Trigonal KRb3Tl4S4 from first principles

This crystal was modelled from RbTlS (P3m1; itself a constructed crystal) by replacing 25% of the Rb by K in an ordered pattern.

Method
r2SCAN: meta-GGA DFT (our DFT code), gave the structure
HSE06: hybrid DFT (VASP), at the r2SCAN geometry
PBEsol: plane-wave DFT (our DFT code), relaxed for itself

Computing times, on virtual CPUs of a shared AMD EPYC server
Method | k-points | One run
r2SCAN (our DFT code) | 4×4×4 | 65 s on 1 CPU
PBEsol (our DFT code) | 4×4×4 | 36 s on 1 CPU
HSE06 (VASP) | 3×2×2 | not given
One run is the wall time to compute the 12-atom cell from scratch, at fixed geometry with those k-points, plus any analysis of its bands, orbitals and charges, which differs between methods.

Spin-orbit coupling is left out of the properties listed below, though the crystal holds Tl. The formation energy's elemental references include the S8 molecule.

Structure
data_KRb3Tl4S4
_symmetry_space_group_name_H-M 'P3m1'
_symmetry_Int_Tables_number 156
_cell_length_a 8.636
_cell_length_b 8.636
_cell_length_c 6.294
_cell_angle_alpha 90
_cell_angle_beta 90
_cell_angle_gamma 120
loop_
_atom_site_label
_atom_site_fract_x
_atom_site_fract_y
_atom_site_fract_z
S1 0.1654 0.3307 0.2947
S2 0.6667 0.3333 0.3257
K1 0 0 0.0044
Rb1 0.5036 0.0072 0.9885
Tl1 0.3222 0.1611 0.5319
Tl2 0.3333 0.6667 0.5209

Stability
At 0 K, r2SCAN finds no imaginary vibration at the zone centre.

Properties
Band gap (eV): r2SCAN gives 1.86, HSE06 gives 2.18, PBEsol gives 1.50
Formation energy (eV/atom): r2SCAN gives −0.864, PBEsol gives −0.703
Volume per atom (Å³): r2SCAN gives 33.88, PBEsol gives 32.66
Mean static permittivity: r2SCAN gives 9.6, PBEsol gives 9.9
Bulk modulus (GPa): PBEsol gives 17
Harmonic-mean electron mass (m_e): r2SCAN gives 0.316, PBEsol gives 0.296

In r2SCAN the gap is indirect; the valence edge is mainly S p. BEEF-vdW in the program VASP disagrees on the volume per atom, giving 36.77 Å³.